Relaxed structures from a DFT study of an adlayer of CH3C on Rh(111)

They can include metastable forms and reference structures, such as a clean host or a free molecule. Learned potentials proposed many of the starting structures, and made any amorphous part.

A slab (C12H18Rh64), relaxed in rev-vdW-DF2 with the first 32 atoms held:
94
Lattice="10.7803 0 0 -5.3901 9.336 0 0 0 22.5" pbc="T T F"
Rh 0 1.556 6
Rh 2.695 1.556 6
Rh 5.39 1.556 6
Rh 8.085 1.556 6
Rh -1.347 3.89 6
Rh 1.347 3.89 6
Rh 4.043 3.89 6
Rh 6.738 3.89 6
Rh -2.695 6.224 6
Rh 0 6.224 6
Rh 2.695 6.224 6
Rh 5.39 6.224 6
Rh -4.043 8.558 6
Rh -1.348 8.558 6
Rh 1.348 8.558 6
Rh 4.043 8.558 6
Rh 1.347 0.778 8.2
Rh 4.043 0.778 8.2
Rh 6.738 0.778 8.2
Rh 9.433 0.778 8.2
Rh 0 3.112 8.2
Rh 2.695 3.112 8.2
Rh 5.39 3.112 8.2
Rh 8.085 3.112 8.2
Rh -1.347 5.446 8.2
Rh 1.347 5.446 8.2
Rh 4.043 5.446 8.2
Rh 6.738 5.446 8.2
Rh -2.695 7.78 8.2
Rh 0 7.78 8.2
Rh 2.695 7.78 8.2
Rh 5.39 7.78 8.2
Rh -2.694 9.328 10.348
Rh 0.002 9.328 10.35
Rh -1.349 2.335 10.38
Rh 1.346 2.342 10.354
Rh 4.04 2.349 10.378
Rh 6.733 2.341 10.351
Rh -2.687 4.664 10.373
Rh -0.005 4.665 10.374
Rh 2.695 4.665 10.36
Rh 5.395 4.665 10.361
Rh -1.349 7.01 10.387
Rh 1.353 7.008 10.356
Rh 4.043 7.013 10.37
Rh 6.727 7.01 10.353
Rh 2.7 9.333 10.386
Rh 5.387 9.334 10.388
Rh 4.036 3.946 12.53
Rh -1.359 8.645 12.53
Rh 2.694 1.529 12.616
Rh 5.372 1.533 12.616
Rh 1.373 3.866 12.619
Rh 6.704 3.87 12.618
Rh -1.355 3.967 12.625
Rh 2.703 6.211 12.614
Rh 5.365 6.212 12.62
Rh -4.013 8.53 12.631
Rh 1.309 8.532 12.625
Rh -0.014 1.561 12.707
Rh 8.081 1.564 12.71
Rh -2.701 6.221 12.721
Rh -0.013 6.219 12.713
Rh 4.035 8.612 12.653
C 1.424 2.36 13.883
C 6.641 2.362 13.883
C 1.413 7.02 13.883
C 6.65 7.02 13.892
C 9.422 0.766 13.962
C -1.356 5.417 13.966
C 9.421 0.732 15.449
C 1.59 2.413 15.364
C 6.473 2.418 15.363
C -1.357 5.296 15.447
C 6.518 7.049 15.377
C 1.542 7.052 15.368
H 2.496 2.987 15.623
H 5.571 3.001 15.62
H 2.511 7.491 15.658
H 5.548 7.487 15.665
H 8.526 0.217 15.833
H 10.315 0.215 15.834
H 1.693 1.398 15.784
H 6.359 1.404 15.784
H 0.722 2.897 15.845
H 7.344 2.894 15.846
H -2.249 4.748 15.793
H -0.463 4.751 15.795
H 1.5 6.031 15.785
H 6.561 6.028 15.792
H -3.455 7.647 15.835
H 0.733 7.65 15.824
H 9.422 1.756 15.859
H -1.359 6.289 15.927

A slab (C12H18Rh64), relaxed in rev-vdW-DF2 with the first 32 atoms held:
94
Lattice="10.7803 0 0 -5.3901 9.336 0 0 0 22.5" pbc="T T F"
Rh 0 1.556 6
Rh 2.695 1.556 6
Rh 5.39 1.556 6
Rh 8.085 1.556 6
Rh -1.347 3.89 6
Rh 1.347 3.89 6
Rh 4.043 3.89 6
Rh 6.738 3.89 6
Rh -2.695 6.224 6
Rh 0 6.224 6
Rh 2.695 6.224 6
Rh 5.39 6.224 6
Rh -4.043 8.558 6
Rh -1.348 8.558 6
Rh 1.348 8.558 6
Rh 4.043 8.558 6
Rh 1.347 0.778 8.2
Rh 4.043 0.778 8.2
Rh 6.738 0.778 8.2
Rh 9.433 0.778 8.2
Rh 0 3.112 8.2
Rh 2.695 3.112 8.2
Rh 5.39 3.112 8.2
Rh 8.085 3.112 8.2
Rh -1.347 5.446 8.2
Rh 1.347 5.446 8.2
Rh 4.043 5.446 8.2
Rh 6.738 5.446 8.2
Rh -2.695 7.78 8.2
Rh 0 7.78 8.2
Rh 2.695 7.78 8.2
Rh 5.39 7.78 8.2
Rh 0.003 0 10.348
Rh 5.39 0.006 10.369
Rh -1.341 2.334 10.351
Rh 1.34 2.335 10.385
Rh 4.031 2.336 10.364
Rh 6.739 2.324 10.367
Rh -0.005 4.67 10.36
Rh 2.701 4.665 10.375
Rh 5.399 4.675 10.361
Rh 8.078 4.664 10.369
Rh -4.039 7.006 10.389
Rh -1.343 7.003 10.361
Rh 1.347 6.998 10.357
Rh 4.035 7.008 10.35
Rh -2.697 9.329 10.351
Rh 2.695 9.33 10.391
Rh -0.008 6.228 12.548
Rh -0.06 1.543 12.609
Rh 5.448 1.581 12.632
Rh 4.021 3.827 12.63
Rh -1.327 3.903 12.629
Rh 1.361 3.913 12.646
Rh 6.676 3.941 12.629
Rh -2.695 6.196 12.646
Rh 2.661 6.249 12.628
Rh -1.362 8.535 12.62
Rh 4.08 8.533 12.616
Rh -4.045 8.612 12.614
Rh 1.314 8.573 12.645
Rh 2.694 1.571 12.7
Rh 8.065 1.558 12.705
Rh 5.387 6.221 12.708
C 6.688 0.751 13.925
C -1.311 2.378 13.885
C 2.677 3.167 13.923
C 6.774 5.432 13.924
C 3.974 7.027 13.884
C -2.69 9.282 13.879
C 6.574 0.721 15.411
C -1.193 2.417 15.371
C 2.706 3.279 15.408
C 6.855 5.351 15.41
C 3.881 7.111 15.37
C -2.72 9.163 15.366
H 5.733 0.078 15.72
H -0.347 3.055 15.674
H 2.577 4.328 15.72
H 7.829 4.937 15.721
H 2.905 7.526 15.673
H -2.595 8.111 15.671
H 1.711 0.2 15.768
H 3.483 0.416 15.824
H 9.75 1.401 15.776
H 6.405 1.736 15.813
H 8.67 2.823 15.829
H 3.666 2.909 15.811
H 6.055 4.704 15.811
H 3.988 6.114 15.83
H 4.68 7.759 15.774
H 7.495 0.323 15.87
H 1.895 2.686 15.865
H 6.747 6.349 15.867

A slab (C12H18Rh64), relaxed in rev-vdW-DF2 with the first 32 atoms held:
94
Lattice="10.7803 0 0 -5.3901 9.336 0 0 0 22.5" pbc="T T F"
Rh 0 1.556 6
Rh 2.695 1.556 6
Rh 5.39 1.556 6
Rh 8.085 1.556 6
Rh -1.347 3.89 6
Rh 1.347 3.89 6
Rh 4.043 3.89 6
Rh 6.738 3.89 6
Rh -2.695 6.224 6
Rh 0 6.224 6
Rh 2.695 6.224 6
Rh 5.39 6.224 6
Rh -4.043 8.558 6
Rh -1.348 8.558 6
Rh 1.348 8.558 6
Rh 4.043 8.558 6
Rh 1.347 0.778 8.2
Rh 4.043 0.778 8.2
Rh 6.738 0.778 8.2
Rh 9.433 0.778 8.2
Rh 0 3.112 8.2
Rh 2.695 3.112 8.2
Rh 5.39 3.112 8.2
Rh 8.085 3.112 8.2
Rh -1.347 5.446 8.2
Rh 1.347 5.446 8.2
Rh 4.043 5.446 8.2
Rh 6.738 5.446 8.2
Rh -2.695 7.78 8.2
Rh 0 7.78 8.2
Rh 2.695 7.78 8.2
Rh 5.39 7.78 8.2
Rh 0.007 0.006 10.348
Rh -1.328 2.333 10.345
Rh 4.03 7.003 10.349
Rh 5.389 0 10.369
Rh 1.342 2.335 10.389
Rh 4.028 2.34 10.361
Rh 6.734 2.322 10.358
Rh -2.693 4.673 10.373
Rh -0.009 4.678 10.359
Rh 2.698 4.668 10.381
Rh 5.394 4.672 10.364
Rh -4.038 7.002 10.389
Rh -1.349 6.995 10.37
Rh 1.358 6.99 10.362
Rh -2.692 9.328 10.357
Rh 2.684 9.329 10.376
Rh -0.098 1.527 12.524
Rh 5.434 1.576 12.625
Rh 8.08 1.575 12.637
Rh 4.007 3.831 12.626
Rh -1.352 3.868 12.635
Rh 6.699 3.917 12.625
Rh -0.004 6.266 12.619
Rh 2.692 6.267 12.615
Rh -1.368 8.543 12.624
Rh -4.053 8.612 12.617
Rh 1.306 8.581 12.645
Rh 4.072 8.572 12.626
Rh 2.69 1.57 12.708
Rh 1.345 3.894 12.716
Rh -2.741 6.211 12.65
Rh 5.381 6.222 12.705
C 6.74 0.806 13.89
C -0.069 4.724 13.874
C 6.747 5.405 13.924
C 3.987 7.057 13.884
C -2.704 9.271 13.886
C 2.722 3.133 13.958
C 6.728 0.843 15.382
C 2.851 3.195 15.438
C -0.158 4.824 15.36
C 6.78 5.265 15.407
C 3.889 7.142 15.369
C -2.722 9.134 15.371
H 6.56 1.873 15.741
H 7.649 4.664 15.72
H -1.033 5.425 15.655
H 2.928 7.594 15.666
H -2.674 8.07 15.656
H 1.747 0.235 15.795
H 5.929 0.195 15.782
H 3.533 0.311 15.825
H 7.692 0.495 15.789
H 3.789 2.716 15.767
H -0.249 3.823 15.817
H 2.857 4.242 15.785
H 5.868 4.755 15.765
H 0.742 5.315 15.77
H 3.954 6.14 15.828
H 4.708 7.758 15.78
H 2.008 2.682 15.933
H 6.836 6.249 15.905

A slab (C12H18Rh64), relaxed in rev-vdW-DF2 with the first 32 atoms held:
94
Lattice="10.7803 0 0 -5.3901 9.336 0 0 0 22.5" pbc="T T F"
Rh 0 1.556 6
Rh 2.695 1.556 6
Rh 5.39 1.556 6
Rh 8.085 1.556 6
Rh -1.347 3.89 6
Rh 1.347 3.89 6
Rh 4.043 3.89 6
Rh 6.738 3.89 6
Rh -2.695 6.224 6
Rh 0 6.224 6
Rh 2.695 6.224 6
Rh 5.39 6.224 6
Rh -4.043 8.558 6
Rh -1.348 8.558 6
Rh 1.348 8.558 6
Rh 4.043 8.558 6
Rh 1.347 0.778 8.2
Rh 4.043 0.778 8.2
Rh 6.738 0.778 8.2
Rh 9.433 0.778 8.2
Rh 0 3.112 8.2
Rh 2.695 3.112 8.2
Rh 5.39 3.112 8.2
Rh 8.085 3.112 8.2
Rh -1.347 5.446 8.2
Rh 1.347 5.446 8.2
Rh 4.043 5.446 8.2
Rh 6.738 5.446 8.2
Rh -2.695 7.78 8.2
Rh 0 7.78 8.2
Rh 2.695 7.78 8.2
Rh 5.39 7.78 8.2
Rh 2.697 -0.001 10.381
Rh 8.087 -0.001 10.381
Rh -1.347 2.335 10.395
Rh 1.345 2.341 10.357
Rh 4.043 2.335 10.395
Rh 6.735 2.341 10.357
Rh -2.692 4.661 10.353
Rh 0.002 4.662 10.354
Rh 2.699 4.661 10.353
Rh 5.392 4.662 10.354
Rh -4.045 7.012 10.353
Rh -1.351 7.016 10.361
Rh 1.345 7.012 10.352
Rh 4.04 7.016 10.361
Rh -0.003 9.335 10.382
Rh 5.388 9.335 10.382
Rh -1.359 3.966 12.531
Rh 4.032 3.966 12.531
Rh 1.342 3.867 12.595
Rh 6.732 3.867 12.595
Rh -2.679 6.201 12.606
Rh -0.035 6.198 12.611
Rh 2.711 6.201 12.606
Rh 5.356 6.198 12.611
Rh -4.047 8.519 12.633
Rh 1.343 8.519 12.633
Rh -1.353 8.607 12.634
Rh 4.037 8.607 12.634
Rh -0.013 1.554 12.728
Rh 2.691 1.554 12.736
Rh 5.377 1.554 12.728
Rh 8.081 1.554 12.736
C 1.338 6.956 13.827
C 6.728 6.955 13.827
C 1.336 2.429 13.936
C 6.726 2.429 13.937
C 4.033 0.724 13.973
C 9.424 0.724 13.973
C 1.335 6.883 15.319
C 6.725 6.881 15.319
C 1.334 2.655 15.408
C 6.724 2.651 15.409
C 4.033 0.591 15.454
C 9.426 0.591 15.454
H 0.44 3.229 15.706
H 2.227 3.23 15.708
H 5.83 3.225 15.708
H 7.618 3.226 15.71
H 1.353 5.832 15.652
H 6.746 5.83 15.651
H -3.169 7.388 15.738
H 0.429 7.358 15.732
H 2.224 7.388 15.737
H 5.817 7.352 15.733
H 3.139 0.044 15.797
H 4.926 0.042 15.797
H 8.534 0.042 15.798
H 10.321 0.044 15.795
H 4.033 1.58 15.943
H 9.426 1.58 15.943
H 1.334 1.702 15.965
H 6.725 1.698 15.964

A slab (C14H21Rh64), relaxed in rev-vdW-DF2 with the first 32 atoms held:
99
Lattice="10.7803 0 0 -5.3901 9.336 0 0 0 22.5" pbc="T T F"
Rh 0 1.556 6
Rh 2.695 1.556 6
Rh 5.39 1.556 6
Rh 8.085 1.556 6
Rh -1.347 3.89 6
Rh 1.347 3.89 6
Rh 4.043 3.89 6
Rh 6.738 3.89 6
Rh -2.695 6.224 6
Rh 0 6.224 6
Rh 2.695 6.224 6
Rh 5.39 6.224 6
Rh -4.043 8.558 6
Rh -1.348 8.558 6
Rh 1.348 8.558 6
Rh 4.043 8.558 6
Rh 1.347 0.778 8.2
Rh 4.043 0.778 8.2
Rh 6.738 0.778 8.2
Rh 9.433 0.778 8.2
Rh 0 3.112 8.2
Rh 2.695 3.112 8.2
Rh 5.39 3.112 8.2
Rh 8.085 3.112 8.2
Rh -1.347 5.446 8.2
Rh 1.347 5.446 8.2
Rh 4.043 5.446 8.2
Rh 6.738 5.446 8.2
Rh -2.695 7.78 8.2
Rh 0 7.78 8.2
Rh 2.695 7.78 8.2
Rh 5.39 7.78 8.2
Rh 0.002 0.002 10.34
Rh 4.034 7.006 10.347
Rh 5.388 0.001 10.363
Rh -1.334 2.331 10.356
Rh 1.336 2.339 10.394
Rh 4.025 2.338 10.36
Rh 6.736 2.327 10.363
Rh -2.68 4.658 10.394
Rh -0.007 4.672 10.367
Rh 2.697 4.666 10.383
Rh 5.401 4.671 10.363
Rh -4.036 7 10.388
Rh -1.356 6.995 10.363
Rh 1.356 6.989 10.354
Rh -2.697 9.331 10.352
Rh 2.691 9.332 10.39
Rh -0.077 1.528 12.584
Rh 5.436 1.588 12.62
Rh 4.011 3.831 12.627
Rh 6.677 3.938 12.626
Rh -0.004 6.286 12.591
Rh 2.694 6.268 12.612
Rh 4.081 8.543 12.615
Rh -4.053 8.617 12.607
Rh -1.376 8.553 12.626
Rh 1.305 8.581 12.636
Rh 2.685 1.578 12.707
Rh 8.049 1.552 12.708
Rh 1.365 3.93 12.744
Rh -2.736 6.214 12.65
Rh 5.386 6.222 12.711
Rh -1.322 3.889 12.787
C 6.65 0.75 13.926
C 9.452 2.228 13.937
C 0.031 4.856 13.935
C 6.757 5.418 13.933
C 3.986 7.044 13.89
C -2.716 9.28 13.888
C 2.739 3.137 13.968
C 6.5 0.724 15.408
C -1.169 2.025 15.404
C 2.894 3.197 15.447
C 0.057 5.176 15.393
C 6.814 5.288 15.416
C 3.897 7.128 15.376
C -2.78 9.136 15.371
H 0.892 5.864 15.61
H 5.587 0.172 15.687
H 9.444 0.965 15.655
H -0.148 2.285 15.728
H 7.733 4.761 15.721
H -0.88 5.679 15.69
H 2.937 7.58 15.679
H -2.683 8.075 15.656
H 1.649 0.181 15.76
H 6.432 1.748 15.815
H 3.848 2.735 15.755
H 2.886 4.241 15.799
H 5.949 4.712 15.789
H 3.966 6.127 15.835
H 4.719 7.743 15.783
H 7.355 0.223 15.891
H 3.423 0.361 15.862
H 6.803 6.276 15.908
H 8.895 2.635 15.984
H 2.076 2.662 15.96
H 0.182 4.281 16.023

A slab (C14H21Rh64), relaxed in rev-vdW-DF2 with the first 32 atoms held:
99
Lattice="10.7803 0 0 -5.3901 9.336 0 0 0 22.5" pbc="T T F"
Rh 0 1.556 6
Rh 2.695 1.556 6
Rh 5.39 1.556 6
Rh 8.085 1.556 6
Rh -1.347 3.89 6
Rh 1.347 3.89 6
Rh 4.043 3.89 6
Rh 6.738 3.89 6
Rh -2.695 6.224 6
Rh 0 6.224 6
Rh 2.695 6.224 6
Rh 5.39 6.224 6
Rh -4.043 8.558 6
Rh -1.348 8.558 6
Rh 1.348 8.558 6
Rh 4.043 8.558 6
Rh 1.347 0.778 8.2
Rh 4.043 0.778 8.2
Rh 6.738 0.778 8.2
Rh 9.433 0.778 8.2
Rh 0 3.112 8.2
Rh 2.695 3.112 8.2
Rh 5.39 3.112 8.2
Rh 8.085 3.112 8.2
Rh -1.347 5.446 8.2
Rh 1.347 5.446 8.2
Rh 4.043 5.446 8.2
Rh 6.738 5.446 8.2
Rh -2.695 7.78 8.2
Rh 0 7.78 8.2
Rh 2.695 7.78 8.2
Rh 5.39 7.78 8.2
Rh 6.731 2.345 10.35
Rh -2.692 9.329 10.348
Rh 0.003 9.328 10.348
Rh 1.349 2.345 10.351
Rh 4.042 2.346 10.365
Rh 9.431 2.334 10.378
Rh -2.691 4.665 10.371
Rh -0.002 4.664 10.372
Rh 2.698 4.668 10.384
Rh 5.39 4.667 10.387
Rh -4.048 7.014 10.356
Rh -1.347 7.003 10.393
Rh 1.347 7.012 10.355
Rh 4.043 7 10.391
Rh 2.703 9.332 10.376
Rh 5.386 9.332 10.377
Rh -1.356 8.639 12.53
Rh 2.706 1.532 12.599
Rh 5.365 1.529 12.606
Rh 1.346 3.84 12.631
Rh 6.734 3.841 12.635
Rh 4.037 3.942 12.642
Rh -1.353 3.961 12.612
Rh -4.012 8.517 12.605
Rh 1.312 8.518 12.601
Rh 4.035 8.635 12.643
Rh -0.008 1.55 12.7
Rh 8.08 1.553 12.704
Rh -2.697 6.213 12.727
Rh -0.012 6.212 12.721
Rh 2.693 6.226 12.72
Rh 5.379 6.224 12.72
C 1.429 2.329 13.884
C 6.64 2.329 13.887
C -4.042 7.077 13.94
C 1.329 7.077 13.936
C 9.425 0.776 13.963
C -1.355 5.388 13.97
C 4.034 5.41 13.97
C 9.423 0.748 15.45
C 1.601 2.31 15.366
C 6.467 2.311 15.369
C -1.356 5.206 15.446
C -4.01 7.249 15.418
C 1.296 7.251 15.414
C 4.031 5.33 15.456
H 2.57 2.758 15.641
H 5.498 2.759 15.644
H 1.592 1.274 15.746
H -3.132 7.849 15.715
H 0.417 7.85 15.709
H 8.53 0.233 15.838
H 10.315 0.232 15.841
H 6.477 1.276 15.75
H -2.249 4.642 15.765
H -0.464 4.641 15.765
H 3.135 4.803 15.822
H 4.924 4.799 15.825
H 2.203 7.769 15.767
H 5.864 7.767 15.77
H 9.423 1.773 15.861
H 0.797 2.869 15.876
H 7.27 2.872 15.88
H 1.242 6.28 15.935
H 4.032 6.338 15.905
H 6.824 6.278 15.939
H -1.355 6.172 15.977

A slab (C14H21Rh64), relaxed in rev-vdW-DF2 with the first 32 atoms held:
99
Lattice="10.7803 0 0 -5.3901 9.336 0 0 0 22.5" pbc="T T F"
Rh 0 1.556 6
Rh 2.695 1.556 6
Rh 5.39 1.556 6
Rh 8.085 1.556 6
Rh -1.347 3.89 6
Rh 1.347 3.89 6
Rh 4.043 3.89 6
Rh 6.738 3.89 6
Rh -2.695 6.224 6
Rh 0 6.224 6
Rh 2.695 6.224 6
Rh 5.39 6.224 6
Rh -4.043 8.558 6
Rh -1.348 8.558 6
Rh 1.348 8.558 6
Rh 4.043 8.558 6
Rh 1.347 0.778 8.2
Rh 4.043 0.778 8.2
Rh 6.738 0.778 8.2
Rh 9.433 0.778 8.2
Rh 0 3.112 8.2
Rh 2.695 3.112 8.2
Rh 5.39 3.112 8.2
Rh 8.085 3.112 8.2
Rh -1.347 5.446 8.2
Rh 1.347 5.446 8.2
Rh 4.043 5.446 8.2
Rh 6.738 5.446 8.2
Rh -2.695 7.78 8.2
Rh 0 7.78 8.2
Rh 2.695 7.78 8.2
Rh 5.39 7.78 8.2
Rh 8.086 0 10.346
Rh 1.337 2.33 10.347
Rh 6.74 2.342 10.347
Rh 5.387 9.331 10.349
Rh -1.346 2.336 10.379
Rh 4.037 2.327 10.364
Rh -2.694 4.677 10.361
Rh 0.006 4.67 10.354
Rh 2.695 4.678 10.37
Rh 5.383 4.665 10.382
Rh -4.034 6.999 10.358
Rh -1.336 6.996 10.387
Rh 1.343 7.005 10.36
Rh 4.051 7.008 10.399
Rh -2.704 9.325 10.398
Rh -0.01 9.33 10.384
Rh 0.012 1.571 12.596
Rh 2.724 1.598 12.624
Rh 8.056 1.555 12.6
Rh 1.338 3.843 12.621
Rh -1.366 3.899 12.591
Rh 6.759 3.871 12.621
Rh 3.998 3.951 12.636
Rh -2.705 6.238 12.581
Rh 1.374 8.545 12.599
Rh 4.015 8.627 12.605
Rh 5.374 1.566 12.709
Rh 0.013 6.225 12.749
Rh 5.399 6.191 12.742
Rh 2.726 6.253 12.745
Rh -1.357 8.607 12.655
Rh -4.079 8.546 12.771
C 10.664 0.106 13.887
C 3.985 0.797 13.929
C 6.793 2.36 13.889
C -0.041 4.533 13.873
C -3.935 6.918 13.946
C 1.366 7.133 13.942
C 4.043 5.39 13.981
C 10.468 0.227 15.361
C 3.846 0.822 15.413
C 6.932 2.389 15.374
C -0.092 4.327 15.352
C -3.688 6.766 15.409
C 1.364 7.377 15.413
C 4.042 5.231 15.46
H 9.667 0.954 15.573
H -0.42 3.298 15.573
H 2.938 0.278 15.725
H 7.83 2.961 15.666
H 7.228 5.7 15.659
H -2.765 7.301 15.693
H 0.389 7.786 15.728
H 2.15 8.105 15.68
H 7.024 1.366 15.779
H 3.764 1.861 15.777
H 6.053 2.86 15.848
H 0.901 4.461 15.814
H 3.175 4.632 15.787
H 4.957 4.717 15.796
H -0.796 5.033 15.825
H 4.779 8.599 15.808
H 4.715 0.353 15.907
H 0.611 0.571 15.861
H 3.998 6.209 15.971
H 1.543 6.457 15.989
H 6.264 7.157 16.022

A slab (C14H21Rh64), relaxed in rev-vdW-DF2 with the first 32 atoms held:
99
Lattice="10.7803 0 0 -5.3901 9.336 0 0 0 22.5" pbc="T T F"
Rh 0 1.556 6
Rh 2.695 1.556 6
Rh 5.39 1.556 6
Rh 8.085 1.556 6
Rh -1.347 3.89 6
Rh 1.347 3.89 6
Rh 4.043 3.89 6
Rh 6.738 3.89 6
Rh -2.695 6.224 6
Rh 0 6.224 6
Rh 2.695 6.224 6
Rh 5.39 6.224 6
Rh -4.043 8.558 6
Rh -1.348 8.558 6
Rh 1.348 8.558 6
Rh 4.043 8.558 6
Rh 1.347 0.778 8.2
Rh 4.043 0.778 8.2
Rh 6.738 0.778 8.2
Rh 9.433 0.778 8.2
Rh 0 3.112 8.2
Rh 2.695 3.112 8.2
Rh 5.39 3.112 8.2
Rh 8.085 3.112 8.2
Rh -1.347 5.446 8.2
Rh 1.347 5.446 8.2
Rh 4.043 5.446 8.2
Rh 6.738 5.446 8.2
Rh -2.695 7.78 8.2
Rh 0 7.78 8.2
Rh 2.695 7.78 8.2
Rh 5.39 7.78 8.2
Rh 0.002 0.002 10.341
Rh 4.034 7.006 10.347
Rh 5.388 0.001 10.363
Rh -1.334 2.332 10.355
Rh 1.336 2.339 10.394
Rh 4.025 2.338 10.359
Rh 6.737 2.327 10.363
Rh -2.68 4.658 10.394
Rh -0.006 4.673 10.367
Rh 2.697 4.666 10.383
Rh 5.401 4.671 10.363
Rh -4.035 7.001 10.388
Rh -1.355 6.995 10.363
Rh 1.357 6.99 10.354
Rh -2.696 9.331 10.352
Rh 2.691 9.332 10.39
Rh -0.077 1.529 12.584
Rh 5.437 1.588 12.62
Rh 4.012 3.831 12.626
Rh 6.678 3.939 12.625
Rh -0.004 6.286 12.591
Rh 2.694 6.269 12.612
Rh 4.082 8.543 12.615
Rh -4.052 8.618 12.607
Rh -1.376 8.554 12.626
Rh 1.306 8.58 12.636
Rh 2.685 1.578 12.707
Rh 8.049 1.552 12.708
Rh 1.365 3.93 12.744
Rh -2.736 6.215 12.65
Rh 5.386 6.222 12.712
Rh -1.322 3.889 12.787
C 6.65 0.749 13.926
C 9.452 2.228 13.937
C 0.032 4.855 13.935
C 6.758 5.418 13.933
C 3.986 7.044 13.89
C -2.716 9.28 13.888
C 2.74 3.138 13.967
C 6.498 0.722 15.407
C -1.169 2.025 15.404
C 2.895 3.199 15.446
C 0.057 5.175 15.394
C 6.818 5.286 15.416
C 3.898 7.129 15.376
C -2.778 9.137 15.371
H 0.895 5.859 15.611
H 5.587 0.167 15.685
H 9.444 0.964 15.655
H -0.148 2.284 15.727
H 7.739 4.759 15.717
H -0.877 5.683 15.689
H 2.94 7.584 15.68
H -2.684 8.076 15.656
H 1.653 0.185 15.762
H 6.426 1.746 15.815
H 3.851 2.74 15.755
H 2.884 4.245 15.795
H 5.955 4.708 15.79
H 3.962 6.127 15.835
H 4.723 7.74 15.783
H 7.355 0.224 15.892
H 3.427 0.359 15.862
H 6.807 6.274 15.91
H 8.896 2.635 15.984
H 2.078 2.663 15.96
H 0.176 4.279 16.024

A slab (C16H24Rh64), relaxed in rev-vdW-DF2 with the first 32 atoms held:
104
Lattice="10.7803 0 0 -5.3901 9.336 0 0 0 22.5" pbc="T T F"
Rh 0 1.556 6
Rh 2.695 1.556 6
Rh 5.39 1.556 6
Rh 8.085 1.556 6
Rh -1.347 3.89 6
Rh 1.347 3.89 6
Rh 4.043 3.89 6
Rh 6.738 3.89 6
Rh -2.695 6.224 6
Rh 0 6.224 6
Rh 2.695 6.224 6
Rh 5.39 6.224 6
Rh -4.043 8.558 6
Rh -1.348 8.558 6
Rh 1.348 8.558 6
Rh 4.043 8.558 6
Rh 1.347 0.778 8.2
Rh 4.043 0.778 8.2
Rh 6.738 0.778 8.2
Rh 9.433 0.778 8.2
Rh 0 3.112 8.2
Rh 2.695 3.112 8.2
Rh 5.39 3.112 8.2
Rh 8.085 3.112 8.2
Rh -1.347 5.446 8.2
Rh 1.347 5.446 8.2
Rh 4.043 5.446 8.2
Rh 6.738 5.446 8.2
Rh -2.695 7.78 8.2
Rh 0 7.78 8.2
Rh 2.695 7.78 8.2
Rh 5.39 7.78 8.2
Rh 4.055 2.327 10.347
Rh 0.013 4.661 10.347
Rh -4.03 6.995 10.347
Rh 2.708 9.329 10.347
Rh 2.689 0.003 10.386
Rh 5.385 0.001 10.375
Rh 10.777 0.004 10.374
Rh 1.343 2.335 10.375
Rh 6.734 2.338 10.375
Rh 9.427 2.337 10.386
Rh 2.691 4.672 10.375
Rh 5.384 4.671 10.386
Rh 8.08 4.669 10.374
Rh -1.351 7.006 10.375
Rh 1.342 7.005 10.386
Rh 4.038 7.003 10.375
Rh 0.051 1.527 12.635
Rh 5.32 1.597 12.604
Rh 1.277 3.931 12.604
Rh 6.788 3.861 12.635
Rh 2.746 6.195 12.635
Rh -2.765 6.264 12.603
Rh -1.297 8.529 12.635
Rh 3.972 8.598 12.604
Rh 2.673 1.559 12.702
Rh 8.071 1.574 12.701
Rh -1.37 3.893 12.702
Rh 4.029 3.908 12.702
Rh -0.014 6.242 12.702
Rh 5.368 6.227 12.701
Rh -4.056 8.576 12.702
Rh 1.325 8.561 12.701
C 4.066 2.32 13.931
C 0.023 4.654 13.931
C -4.019 6.988 13.931
C 2.719 9.322 13.931
C 1.313 0.798 13.964
C 8.05 3.132 13.964
C 4.008 5.467 13.964
C -0.035 7.8 13.964
C 1.228 0.847 15.447
C 4.162 2.266 15.414
C 7.965 3.18 15.447
C 0.119 4.599 15.414
C 3.923 5.516 15.447
C -3.922 6.933 15.413
C -0.12 7.848 15.447
C 2.814 9.267 15.413
H 0.316 0.344 15.806
H 9.118 0.434 15.766
H 4.184 1.223 15.767
H 1.21 1.888 15.807
H 7.054 2.675 15.805
H 5.077 2.768 15.766
H 0.143 3.555 15.765
H 7.944 4.221 15.807
H 3.01 5.015 15.807
H 1.033 5.102 15.766
H 6.879 5.89 15.765
H 3.907 6.558 15.805
H -1.029 7.341 15.806
H -3.007 7.435 15.765
H 2.837 8.224 15.765
H -0.144 8.89 15.806
H 2.091 0.347 15.916
H 7.343 0.427 15.891
H 8.83 2.682 15.916
H 3.301 2.764 15.892
H 4.786 5.015 15.916
H -0.742 5.094 15.892
H 0.746 7.353 15.916
H 5.998 7.431 15.892
